Relaxed crystal structures

Os2TiSi (Fm-3m), relaxed in PBE:
{"group": "Fm-3m", "cell": {"a": 6.039}, "sites": [["Ti", "4a", 0, 0, 0], ["Si", "4b", 0.5, 0.5, 0.5], ["Os", "8c", 0.25, 0.25, 0.25]]}

KOsCuP2 (I-4m2), relaxed in r2SCAN:
{"group": "I-4m2", "cell": {"a": 3.907, "c": 13.139}, "sites": [["K", "2a", 0, 0, 0], ["Os", "2c", 0, 0.5, 0.25], ["Cu", "2d", 0, 0.5, 0.75], ["P", "4e", 0, 0, 0.3447]]}

CsOsCl3 (P63/mmc), relaxed in r2SCAN:
{"group": "P6_3/mmc", "cell": {"a": 7.052, "c": 6.412}, "sites": [["Os", "2a", 0, 0, 0], ["Cs", "2d", "1/3", "2/3", 0.75], ["Cl", "6h", 0.1485, 0.297, 0.25]]}

SrOs2O6 (C2/m), relaxed in r2SCAN:
{"group": "C2/m", "cell": {"a": 5.171, "b": 8.43, "c": 5.632, "beta": 92.34}, "sites": [["Sr", "2a", 0, 0, 0], ["Os", "4h", 0, 0.3516, 0.5], ["O", "4i", 0.6198, 0, 0.2615], ["O", "8j", 0.1736, 0.1819, 0.3214]]}

PbOs2O4N2 (C2/m), relaxed in r2SCAN:
{"group": "C2/m", "cell": {"a": 5.067, "b": 8.826, "c": 5.538, "beta": 93.69}, "sites": [["Pb", "2a", 0, 0, 0], ["Os", "4h", 0, 0.3595, 0.5], ["N", "4i", 0.599, 0, 0.2647], ["O", "8j", 0.1754, 0.1861, 0.3176]]}

PbOsO3 (P-1), relaxed in r2SCAN:
{"group": "P-1", "cell": {"a": 4.953, "b": 4.954, "c": 8.03, "alpha": 91.91, "beta": 107.54, "gamma": 115.16}, "sites": [["Pb", "2i", 0.2133, 0.117, 0.3195], ["Os", "2i", 0.3528, 0.6485, 0.0001], ["O", "2i", 0.0811, 0.395, 0.1361], ["O", "2i", 0.2485, 0.3048, 0.8177], ["O", "2i", 0.4376, 0.04, 0.1373]]}

TiFeOsSi (P3m1), relaxed in r2SCAN:
{"group": "P3m1", "cell": {"a": 4.135, "c": 10.125}, "sites": [["Ti", "1a", 0, 0, 0], ["Os", "1b", "1/3", "2/3", 0.0904], ["Si", "1c", "2/3", "1/3", 0.1743], ["Os", "1a", 0, 0, 0.2623], ["Ti", "1b", "1/3", "2/3", 0.3535], ["Os", "1c", "2/3", "1/3", 0.4386], ["Si", "1a", 0, 0, 0.5256], ["Fe", "1b", "1/3", "2/3", 0.6046], ["Ti", "1c", "2/3", "1/3", 0.6885], ["Fe", "1a", 0, 0, 0.7631], ["Si", "1b", "1/3", "2/3", 0.8418], ["Fe", "1c", "2/3", "1/3", 0.9252]]}
